Relaxed structures from a DFT study of Cu on Al's site in Al (Fm-3m)

They can include metastable forms and reference structures, such as a clean host or a free molecule. Learned potentials proposed many of the starting structures, and made any amorphous part.

A periodic cell (Al215Cu), relaxed in r2SCAN:
216
Lattice="0 11.9864 11.9864 11.9864 0 11.9864 11.9864 11.9864 0" pbc="T T T"
Cu 0 0 0
Al 1.97 1.97 0
Al 3.99 3.99 0
Al 5.993 5.993 0
Al 7.996 7.996 0
Al 10.017 10.017 0
Al 1.97 0 1.97
Al 0 1.97 1.97
Al 3.987 1.993 1.993
Al 1.993 3.987 1.993
Al 5.991 3.995 1.998
Al 3.995 5.991 1.998
Al 7.991 5.995 1.998
Al 5.995 7.991 1.998
Al 9.994 7.999 1.993
Al 7.999 9.994 1.993
Al 11.986 10.017 1.97
Al 10.017 11.986 1.97
Al 3.99 0 3.99
Al 1.993 1.993 3.987
Al 5.991 1.998 3.995
Al 0 3.99 3.99
Al 3.994 3.994 3.994
Al 7.991 3.996 3.996
Al 1.998 5.991 3.995
Al 5.993 5.993 3.997
Al 9.988 5.995 3.995
Al 3.996 7.991 3.996
Al 7.992 7.992 3.994
Al 11.986 7.996 3.99
Al 5.995 9.988 3.995
Al 9.994 9.994 3.987
Al 13.979 9.994 3.987
Al 7.996 11.986 3.99
Al 11.986 11.986 4.002
Al 9.994 13.979 3.987
Al 5.993 0 5.993
Al 3.995 1.998 5.991
Al 7.991 1.998 5.995
Al 1.998 3.995 5.991
Al 5.993 3.997 5.993
Al 9.988 3.995 5.995
Al 0 5.993 5.993
Al 3.997 5.993 5.993
Al 7.989 5.993 5.993
Al 11.986 5.993 5.993
Al 1.998 7.991 5.995
Al 5.993 7.989 5.993
Al 9.988 7.991 5.991
Al 13.985 7.991 5.991
Al 3.995 9.988 5.995
Al 7.991 9.988 5.991
Al 11.986 9.988 5.992
Al 15.982 9.988 5.991
Al 5.993 11.986 5.993
Al 9.988 11.986 5.992
Al 13.985 11.986 5.992
Al 7.991 13.985 5.991
Al 11.986 13.985 5.992
Al 9.988 15.982 5.991
Al 7.996 0 7.996
Al 5.995 1.998 7.991
Al 9.994 1.993 7.999
Al 3.996 3.996 7.991
Al 7.992 3.994 7.992
Al 11.986 3.99 7.996
Al 1.998 5.995 7.991
Al 5.993 5.993 7.989
Al 9.988 5.991 7.991
Al 13.985 5.991 7.991
Al 0 7.996 7.996
Al 3.994 7.992 7.992
Al 7.991 7.991 7.991
Al 11.986 7.99 7.99
Al 15.982 7.991 7.991
Al 1.993 9.994 7.999
Al 5.991 9.988 7.991
Al 9.988 9.988 7.989
Al 13.984 9.988 7.989
Al 17.981 9.988 7.991
Al 3.99 11.986 7.996
Al 7.99 11.986 7.99
Al 11.986 11.986 7.989
Al 15.983 11.986 7.99
Al 5.991 13.985 7.991
Al 9.988 13.984 7.989
Al 13.984 13.984 7.989
Al 7.991 15.982 7.991
Al 11.986 15.983 7.99
Al 9.988 17.981 7.991
Al 10.017 0 10.017
Al 7.999 1.993 9.994
Al 11.986 1.97 10.017
Al 5.995 3.995 9.988
Al 9.994 3.987 9.994
Al 13.979 3.987 9.994
Al 3.995 5.995 9.988
Al 7.991 5.991 9.988
Al 11.986 5.992 9.988
Al 15.982 5.991 9.988
Al 1.993 7.999 9.994
Al 5.991 7.991 9.988
Al 9.988 7.989 9.988
Al 13.984 7.989 9.988
Al 17.981 7.991 9.988
Al 0 10.017 10.017
Al 3.987 9.994 9.994
Al 7.989 9.988 9.988
Al 11.986 9.988 9.988
Al 15.984 9.988 9.988
Al 19.986 9.994 9.994
Al 1.97 11.986 10.017
Al 5.992 11.986 9.988
Al 9.988 11.986 9.988
Al 13.985 11.986 9.988
Al 17.981 11.986 9.988
Al 3.987 13.979 9.994
Al 7.989 13.984 9.988
Al 11.986 13.985 9.988
Al 15.984 13.984 9.988
Al 5.991 15.982 9.988
Al 9.988 15.984 9.988
Al 13.984 15.984 9.988
Al 7.991 17.981 9.988
Al 11.986 17.981 9.988
Al 9.994 19.986 9.994
Al 10.017 1.97 11.986
Al 7.996 3.99 11.986
Al 11.986 4.002 11.986
Al 5.993 5.993 11.986
Al 9.988 5.992 11.986
Al 13.985 5.992 11.986
Al 3.99 7.996 11.986
Al 7.99 7.99 11.986
Al 11.986 7.989 11.986
Al 15.983 7.99 11.986
Al 1.97 10.017 11.986
Al 5.992 9.988 11.986
Al 9.988 9.988 11.986
Al 13.985 9.988 11.986
Al 17.981 9.988 11.986
Al 4.002 11.986 11.986
Al 7.989 11.986 11.986
Al 11.986 11.986 11.986
Al 15.984 11.986 11.986
Al 19.971 11.986 11.986
Al 5.992 13.985 11.986
Al 9.988 13.985 11.986
Al 13.985 13.985 11.986
Al 17.981 13.985 11.986
Al 7.99 15.983 11.986
Al 11.986 15.984 11.986
Al 15.983 15.983 11.986
Al 9.988 17.981 11.986
Al 13.985 17.981 11.986
Al 11.986 19.971 11.986
Al 9.994 3.987 13.979
Al 7.991 5.991 13.985
Al 11.986 5.992 13.985
Al 5.991 7.991 13.985
Al 9.988 7.989 13.984
Al 13.984 7.989 13.984
Al 3.987 9.994 13.979
Al 7.989 9.988 13.984
Al 11.986 9.988 13.985
Al 15.984 9.988 13.984
Al 5.992 11.986 13.985
Al 9.988 11.986 13.985
Al 13.985 11.986 13.985
Al 17.981 11.986 13.985
Al 7.989 13.984 13.984
Al 11.986 13.985 13.985
Al 15.984 13.984 13.984
Al 19.986 13.979 13.979
Al 9.988 15.984 13.984
Al 13.984 15.984 13.984
Al 17.981 15.982 13.985
Al 11.986 17.981 13.985
Al 15.982 17.981 13.985
Al 13.979 19.986 13.979
Al 9.988 5.991 15.982
Al 7.991 7.991 15.982
Al 11.986 7.99 15.983
Al 5.991 9.988 15.982
Al 9.988 9.988 15.984
Al 13.984 9.988 15.984
Al 7.99 11.986 15.983
Al 11.986 11.986 15.984
Al 15.983 11.986 15.983
Al 9.988 13.984 15.984
Al 13.984 13.984 15.984
Al 17.981 13.985 15.982
Al 11.986 15.983 15.983
Al 15.982 15.982 15.982
Al 19.979 15.981 15.981
Al 13.985 17.981 15.982
Al 17.98 17.98 15.984
Al 15.981 19.979 15.981
Al 9.988 7.991 17.981
Al 7.991 9.988 17.981
Al 11.986 9.988 17.981
Al 9.988 11.986 17.981
Al 13.985 11.986 17.981
Al 11.986 13.985 17.981
Al 15.982 13.985 17.981
Al 13.985 15.982 17.981
Al 17.98 15.984 17.98
Al 15.984 17.98 17.98
Al 19.976 17.98 17.98
Al 17.98 19.976 17.98
Al 9.994 9.994 19.986
Al 11.986 11.986 19.971
Al 13.979 13.979 19.986
Al 15.981 15.981 19.979
Al 17.98 17.98 19.976
Al 19.979 19.979 19.979
